Relaxed structures: Fd-3m MgRh2O4(110) on P42/mnm GeO2(110)

1 cell of MgRh2O4(110) on 3 of GeO2(110), with [1-10] along [1-10]; the film is strained by +3.2% and +1.2% in the plane and −1.8% along its normal. The learned potential PET-MAD placed the film on the substrate, for up to three pairs of terminations. DFT then relaxed up to 6 Å on each side of the interface, with the rest of the substrate held and the rest of the film rigid, and the same atoms of each slab alone.

The strained slab of Fd-3m MgRh2O4(110) alone (16 Mg, 64 O and 32 Rh atoms), relaxed in r2SCAN+rVV10:
112
Lattice="0 6.2219 0 -8.6258 0 0 0 0 38.4" pbc="T T F"
Rh -8.225 1.185 7.228
O -1.475 1.189 7.547
O -1.352 4.3 7.656
O -8.068 2.593 8.841
Rh -1.557 2.769 8.811
Rh -1.558 5.831 8.811
O -8.066 6.008 8.837
O -3.529 2.845 8.974
O -3.529 5.757 8.976
Mg -7.214 4.3 9.133
Mg -4.421 1.19 9.273
O -1.459 1.189 10.212
O -1.613 4.3 10.211
Rh -8.03 1.188 10.307
Rh -3.681 4.3 10.307
O -5.751 4.299 10.444
O -5.971 1.188 10.455
Mg -2.621 1.187 11.82
O -7.933 2.628 11.802
Rh -5.866 2.743 11.81
O -3.81 2.84 11.812
Mg -0.466 4.297 11.83
O -3.81 5.757 11.815
Rh -5.865 5.855 11.811
O -7.932 5.965 11.799
O -5.958 1.19 13.161
O -5.773 4.299 13.161
Rh -8.021 1.183 13.282
Rh -3.71 4.298 13.28
O -1.458 1.185 13.4
O -1.648 4.3 13.398
Mg -4.76 1.184 14.761
O -8.112 2.619 14.76
Rh -1.552 2.744 14.759
O -3.619 2.864 14.759
Mg -6.968 4.299 14.76
O -3.614 5.727 14.761
Rh -1.552 5.854 14.761
O -8.117 5.976 14.762
O -1.46 1.188 16.12
O -1.645 4.301 16.121
Rh -8.023 1.187 16.24
Rh -3.708 4.295 16.242
O -5.96 1.189 16.358
O -5.771 4.296 16.36
Mg -2.656 1.188 17.72
O -7.927 2.616 17.72
Rh -5.865 2.743 17.72
O -3.804 2.865 17.721
Mg -0.447 4.295 17.72
O -3.799 5.73 17.72
Rh -5.865 5.855 17.719
O -7.931 5.975 17.719
O -5.958 1.19 19.081
O -5.773 4.299 19.08
Rh -8.021 1.183 19.201
Rh -3.71 4.298 19.199
O -1.458 1.185 19.319
O -1.648 4.3 19.317
Mg -4.76 1.184 20.68
O -8.112 2.619 20.679
Rh -1.552 2.744 20.678
O -3.619 2.864 20.678
Mg -6.968 4.299 20.679
O -3.614 5.727 20.68
Rh -1.552 5.854 20.68
O -8.117 5.976 20.681
O -1.46 1.188 22.039
O -1.645 4.301 22.04
Rh -8.023 1.187 22.159
Rh -3.708 4.295 22.161
O -5.96 1.189 22.277
O -5.771 4.296 22.279
Mg -2.656 1.188 23.639
O -7.927 2.616 23.639
Rh -5.865 2.743 23.639
O -3.804 2.865 23.64
Mg -0.447 4.295 23.64
O -3.799 5.73 23.639
Rh -5.865 5.855 23.638
O -7.931 5.975 23.638
O -5.958 1.19 25
O -5.773 4.299 24.999
Rh -8.021 1.183 25.12
Rh -3.71 4.298 25.118
O -1.458 1.185 25.238
O -1.648 4.3 25.236
Mg -4.786 1.187 26.563
O -8.124 2.648 26.588
Rh -1.556 2.744 26.593
O -3.627 2.864 26.619
Mg -6.925 4.297 26.572
O -3.626 5.733 26.618
O -8.122 5.944 26.593
Rh -1.554 5.854 26.594
O -1.454 1.189 27.971
O -1.653 4.3 27.958
Rh -7.997 1.189 28.086
Rh -3.711 4.3 28.101
O -5.935 1.191 28.181
O -5.776 4.303 28.196
Mg -0.052 4.304 29.081
Mg -2.913 1.194 29.274
O -7.837 2.648 29.428
O -7.837 5.959 29.434
Rh -5.862 2.714 29.59
O -3.74 2.918 29.613
O -3.739 5.688 29.608
Rh -5.862 5.89 29.59
O -5.678 1.192 30.755
O -5.752 4.305 30.872
Rh -3.847 4.299 31.119
